Relaxed surfaces of Nb2Te (C2/m)

Miller indices refer to the conventional cell with roughly a = 14.5 Å, b = 3.6 Å, c = 9.9 Å, beta = 92.0°. A slab's termination, or an adsorbate's site, needn't be the most stable one. Unless it was free, the lattice is the bulk crystal's, which may come from another functional.

A (001) slab (16 Nb and 8 Te atoms), relaxed in r2SCAN:
24
Lattice="3.5587 0 0 -1.7794 7.3631 0 0 0 31.3633" pbc="T T F"
Te 1.779 5.684 7.341
Te 1.779 1.403 7.735
Nb 0 3.586 7.864
Nb 0 6.471 9.565
Nb 1.779 3.963 9.848
Nb 0 1.555 10.002
Nb 1.779 6.392 11.72
Nb 0 4.024 12.072
Nb 1.779 1.512 12.184
Te 0 6.481 13.902
Nb 1.779 4.314 14.271
Te 0 2.159 14.374
Te 1.779 5.204 16.99
Nb 0 3.049 17.092
Te 1.779 0.882 17.461
Nb 0 5.851 19.179
Nb 1.779 3.339 19.291
Nb 0 0.971 19.644
Nb 1.779 5.808 21.361
Nb 0 3.4 21.516
Nb 1.779 0.893 21.799
Nb 1.779 3.777 23.499
Te 0 5.96 23.629
Te 0 1.679 24.023

A (100) slab (16 Nb and 8 Te atoms), relaxed in r2SCAN:
24
Lattice="3.5587 0 0 0 9.5946 0 0 0 27.35" pbc="T T F"
Te 0 7.652 7.309
Nb 1.779 5.51 7.792
Nb 0 3.398 8.045
Te 1.779 1.207 8.195
Nb 1.779 8.328 9.493
Nb 0 5.894 9.91
Nb 1.779 3.572 10.185
Nb 0 1.15 10.426
Te 0 8.236 11.652
Nb 0 3.938 12.429
Nb 1.779 6.112 12.391
Te 1.779 1.75 12.568
Te 1.779 7.844 14.782
Nb 0 5.656 14.921
Nb 1.779 3.482 14.959
Te 0 1.359 15.698
Nb 0 8.444 16.924
Nb 1.779 6.023 17.165
Nb 0 3.701 17.44
Nb 1.779 1.267 17.857
Te 1.779 8.387 19.155
Nb 0 6.197 19.305
Nb 1.779 4.085 19.558
Te 0 1.942 20.041

A (31-1) slab (32 Nb and 16 Te atoms), relaxed in r2SCAN with the first 18 atoms held:
48
Lattice="9.0945 0 0 -2.347 9.9605 0 0 0 26.0336" pbc="T T F"
Nb 3.836 3.661 11.207
Nb 0.921 4.039 11.189
Nb 6.88 3.486 11.266
Nb -0.132 6.474 11.994
Nb 5.826 5.921 12.071
Nb 2.911 6.3 12.052
Te 5.334 1.711 12.883
Te 4.882 8.432 12.938
Nb 2.111 8.991 12.977
Nb 2.548 1.749 13.057
Te -0.223 2.308 13.096
Te -0.675 9.028 13.151
Nb 4.791 4.266 14.039
Nb 1.747 4.44 13.981
Nb 7.927 4.819 13.963
Nb 3.738 6.7 14.845
Nb 0.823 7.079 14.826
Nb 6.874 7.254 14.768
Te 0.377 4.963 6.986
Nb 6.397 5.068 7.255
Te 3.927 7.049 7.474
Nb 3.082 3.524 8.493
Nb 5.81 3.017 8.677
Nb -0.167 2.957 8.81
Nb 2.054 5.744 9.3
Nb -1.187 5.262 9.412
Te 7.281 0.778 9.507
Nb 5.016 5.485 9.532
Te 6.944 7.739 10.009
Te 1.901 1.533 10.096
Nb 4.137 8.132 10.257
Te 1.374 8.314 10.284
Nb 4.63 1.018 10.353
Nb 0.029 9.721 15.681
Te 3.285 2.426 15.75
Nb 0.522 2.607 15.777
Te 2.757 9.206 15.938
Te 6.81 3.001 16.024
Te 8.819 0.001 16.527
Nb -0.357 5.255 16.501
Nb 5.846 5.477 16.622
Nb 2.605 4.996 16.733
Nb 4.825 7.783 17.224
Nb -1.151 7.722 17.356
Nb 1.576 7.216 17.541
Te 0.731 3.691 18.56
Nb 7.356 5.672 18.779
Te 4.281 5.776 19.048

A (201) slab (16 Nb and 8 Te atoms), relaxed in r2SCAN:
24
Lattice="3.5587 0 0 -1.7794 12.2869 0 0 0 28.1542" pbc="T T F"
Te 0 2.271 6.875
Nb 1.779 1.006 8.808
Nb 1.779 3.483 8.816
Te 0 5.258 10.222
Nb 1.779 11.74 10.513
Nb 0 2.389 10.726
Te 0 9.991 11.852
Nb 1.779 0.704 12.163
Nb 1.779 4.133 12.32
Te 1.779 7.017 12.977
Nb 0 2.365 13.749
Nb 1.779 11.22 13.749
Nb 0 5.318 14.405
Nb 0 8.75 14.405
Te 1.779 0.666 15.177
Nb 1.779 3.55 15.834
Nb 1.779 6.98 15.991
Te 1.779 9.979 16.302
Nb 0 5.294 17.428
Nb 0 8.23 17.641
Te 0 2.425 17.932
Nb 1.779 4.2 19.339
Nb 1.779 6.678 19.346
Te 0 5.413 21.279
